Relaxed crystal structures

ScCuSi (Pnma), relaxed in r2SCAN+rVV10:
{"group": "Pnma", "cell": {"a": 6.532, "b": 3.965, "c": 7.142}, "sites": [["Sc", "4c", 0.0063, 0.25, 0.6972], ["Cu", "4c", 0.1598, 0.25, 0.0684], ["Si", "4c", 0.7742, 0.25, 0.1059]]}

MgCuGa (Pnma), relaxed in r2SCAN+rVV10:
{"group": "Pnma", "cell": {"a": 6.262, "b": 3.954, "c": 7.585}, "sites": [["Mg", "4c", -0.0268, 0.25, 0.6738], ["Cu", "4c", 0.2247, 0.25, 0.1444], ["Ga", "4c", 0.8442, 0.25, 0.048]]}

MgCuSb (Pnma), no spin, relaxed in r2SCAN+rVV10:
{"group": "Pnma", "cell": {"a": 7.292, "b": 4.256, "c": 7.458}, "sites": [["Mg", "4c", 0.021, 0.25, 0.7104], ["Cu", "4c", 0.102, 0.25, 0.0673], ["Sb", "4c", 0.7414, 0.25, 0.1007]]}

TiCuSi (Pnma), relaxed in r2SCAN+rVV10:
{"group": "Pnma", "cell": {"a": 6.152, "b": 3.725, "c": 7.063}, "sites": [["Ti", "4c", 0.0173, 0.25, 0.6845], ["Cu", "4c", 0.1561, 0.25, 0.0688], ["Si", "4c", 0.769, 0.25, 0.1149]]}

CuAl2 (Pnma), relaxed in LDA:
{"group": "Pnma", "cell": {"a": 6.216, "b": 3.694, "c": 7.416}, "sites": [["Al", "4c", 0.9548, 0.25, 0.6643], ["Cu", "4c", 0.2477, 0.25, 0.1411], ["Al", "4c", 0.8558, 0.25, 0.0525]]}

Mg2Cu (Pnma), relaxed in r2SCAN+rVV10:
{"group": "Pnma", "cell": {"a": 5.712, "b": 4.405, "c": 8.251}, "sites": [["Mg", "4c", 0.9595, 0.25, 0.7082], ["Cu", "4c", 0.2914, 0.25, 0.1134], ["Mg", "4c", 0.8227, 0.25, 0.0638]]}

MgCuAl (Pnma), relaxed in LDA:
{"group": "Pnma", "cell": {"a": 6.297, "b": 3.857, "c": 7.621}, "sites": [["Mg", "4c", 0.9711, 0.25, 0.6708], ["Cu", "4c", 0.2274, 0.25, 0.1432], ["Al", "4c", 0.8525, 0.25, 0.0508]]}

CaMgCu (Pnma), relaxed in r2SCAN+rVV10:
{"group": "Pnma", "cell": {"a": 7.261, "b": 4.33, "c": 8.541}, "sites": [["Ca", "4c", 0.9651, 0.25, 0.675], ["Cu", "4c", 0.2312, 0.25, 0.1281], ["Mg", "4c", 0.8623, 0.25, 0.0592]]}

LiCuAl (Pnma), relaxed in LDA:
{"group": "Pnma", "cell": {"a": 4.969, "b": 4.075, "c": 7.48}, "sites": [["Li", "4c", 0.9538, 0.25, 0.7374], ["Cu", "4c", 0.3297, 0.25, 0.0783], ["Al", "4c", 0.8309, 0.25, 0.081]]}

MgCuZn (P63/mmc), relaxed in r2SCAN+rVV10:
{"group": "P6_3/mmc", "cell": {"a": 4.273, "c": 5.632}, "sites": [["Mg", "2a", 0, 0, 0], ["Cu", "2c", "1/3", "2/3", 0.25], ["Zn", "2d", "1/3", "2/3", 0.75]]}

MgCuGe (Pnma), relaxed in r2SCAN+rVV10:
{"group": "Pnma", "cell": {"a": 6.444, "b": 4.099, "c": 7.199}, "sites": [["Mg", "4c", 0.0077, 0.25, 0.6929], ["Cu", "4c", 0.1672, 0.25, 0.0648], ["Ge", "4c", 0.7815, 0.25, 0.1108]]}

Mg2Cu (Pnma), relaxed in LDA:
{"group": "Pnma", "cell": {"a": 4.987, "b": 3.81, "c": 11.567}, "sites": [["Mg", "4c", 0.1546, 0.25, 0.1711], ["Mg", "4c", 0.3679, 0.25, 0.8968], ["Cu", "4c", 0.3647, 0.25, 0.5194]]}

MgCuAl (Pnma), relaxed in r2SCAN+rVV10:
{"group": "Pnma", "cell": {"a": 6.36, "b": 3.901, "c": 7.719}, "sites": [["Mg", "4c", 0.9714, 0.25, 0.671], ["Cu", "4c", 0.2272, 0.25, 0.146], ["Al", "4c", 0.8539, 0.25, 0.0488]]}

MgCuIn (Pnma), relaxed in LDA:
{"group": "Pnma", "cell": {"a": 6.554, "b": 3.843, "c": 8.389}, "sites": [["Mg", "4c", 0.9835, 0.25, 0.6799], ["Cu", "4c", 0.2223, 0.25, 0.1552], ["In", "4c", 0.8321, 0.25, 0.0517]]}

CaCuGa (Pnma), relaxed in r2SCAN+rVV10:
{"group": "Pnma", "cell": {"a": 7.152, "b": 4.415, "c": 7.243}, "sites": [["Ca", "4c", 0.9897, 0.25, 0.6916], ["Cu", "4c", 0.1885, 0.25, 0.0925], ["Ga", "4c", 0.8242, 0.25, 0.083]]}
